Relaxed crystal structures

RbZn2InO4 (R-3m), relaxed in HSE06:
{"group": "R-3m", "cell": {"a": 3.291, "c": 35.107}, "sites": [["In", "3a", 0, 0, 0], ["Rb", "3b", 0, 0, 0.5], ["Zn", "6c", 0, 0, 0.2469], ["O", "6c", 0, 0, 0.3027], ["O", "6c", 0, 0, 0.1063]]}

Zn6Pd3O6(BO3)2 (Cmmm), relaxed in HSE06:
{"group": "Cmmm", "cell": {"a": 9.808, "b": 18.275, "c": 3.124}, "sites": [["Pd", "2a", 0, 0, 0], ["Pd", "4g", 0.3296, 0, 0], ["Zn", "8q", 0.1631, 0.1324, 0.5], ["Zn", "4j", 0, 0.3685, 0.5], ["B", "4i", 0, 0.2306, 0], ["O", "4j", 0, 0.0698, 0.5], ["O", "8q", 0.3304, 0.0731, 0.5], ["O", "8p", 0.1227, 0.1939, 0], ["O", "4i", 0, 0.3059, 0]]}

ZnPtO2 (P-4m2), relaxed in HSE06:
{"group": "P-4m2", "cell": {"a": 3.185, "c": 9.743}, "sites": [["Pt", "2g", 0, 0.5, 0.1313], ["Zn", "2g", 0, 0.5, 0.6199], ["O", "1a", 0, 0, 0], ["O", "2e", 0, 0, 0.2634], ["O", "1c", 0.5, 0.5, 0.5]]}

AgZn2AuO4 (C2/m), relaxed in HSE06:
{"group": "C2/m", "cell": {"a": 5.9, "b": 3.096, "c": 12.04, "beta": 100.45}, "sites": [["Au", "2a", 0, 0, 0], ["Ag", "2c", 0, 0, 0.5], ["Zn", "4i", 0.5989, 0, 0.2714], ["O", "4i", 0.5403, 0, 0.1063], ["O", "4i", 0.9386, 0, 0.323]]}

AgZn4Pd2AuO8 (Pmmm), relaxed in HSE06:
{"group": "Pmmm", "cell": {"a": 3.142, "b": 6.683, "c": 9.776}, "sites": [["Ag", "1a", 0, 0, 0], ["Zn", "4v", 0.5, 0.2561, 0.257], ["Pd", "1c", 0, 0, 0.5], ["Pd", "1g", 0, 0.5, 0.5], ["Au", "1e", 0, 0.5, 0], ["O", "2s", 0.5, 0, 0.3627], ["O", "2t", 0.5, 0.5, 0.3692], ["O", "4u", 0, 0.282, 0.1393]]}

Zn2PdAuO4 (P2/m), relaxed in HSE06:
{"group": "P2/m", "cell": {"a": 6.73, "b": 3.152, "c": 9.721, "beta": 91.72}, "sites": [["Pd", "1a", 0, 0, 0], ["Pd", "1d", 0.5, 0, 0], ["Au", "1c", 0, 0, 0.5], ["Au", "1g", 0.5, 0, 0.5], ["Zn", "2n", 0.259, 0.5, 0.2504], ["Zn", "2n", 0.7687, 0.5, 0.234], ["O", "2n", 0.0223, 0.5, 0.1308], ["O", "2n", 0.502, 0.5, 0.1376], ["O", "2m", 0.2365, 0, 0.3775], ["O", "2m", 0.8114, 0, 0.342]]}

KZnAs (P63/mmc), relaxed in HSE06:
{"group": "P6_3/mmc", "cell": {"a": 4.239, "c": 10.321}, "sites": [["K", "2a", 0, 0, 0], ["Zn", "2c", "1/3", "2/3", 0.25], ["As", "2d", "1/3", "2/3", 0.75]]}

HgZn2PdO4 (P2/m), relaxed in r2SCAN:
{"group": "P2/m", "cell": {"a": 5.339, "b": 3.146, "c": 7.868, "beta": 104.37}, "sites": [["Pd", "1a", 0, 0, 0], ["Hg", "1c", 0, 0, 0.5], ["Zn", "2n", 0.5718, 0.5, 0.1888], ["O", "2n", 0.2469, 0.5, 0.0082], ["O", "2m", 0.6549, 0, 0.3317]]}

AgZn3AuO5 (Cm), relaxed in HSE06:
{"group": "Cm", "cell": {"a": 5.844, "b": 3.114, "c": 14.967, "beta": 104.94}, "sites": [["Au", "2a", 0, 0, 0], ["Ag", "2a", 0.9032, 0, 0.5905], ["Zn", "2a", 0.6531, 0, 0.2217], ["Zn", "2a", 0.0985, 0, 0.4025], ["Zn", "2a", 0.3487, 0, 0.7782], ["O", "2a", 0.5547, 0, 0.0867], ["O", "2a", 0.0042, 0, 0.2658], ["O", "2a", 0.8053, 0, 0.4454], ["O", "2a", 0.9984, 0, 0.7354], ["O", "2a", 0.4452, 0, 0.9133]]}
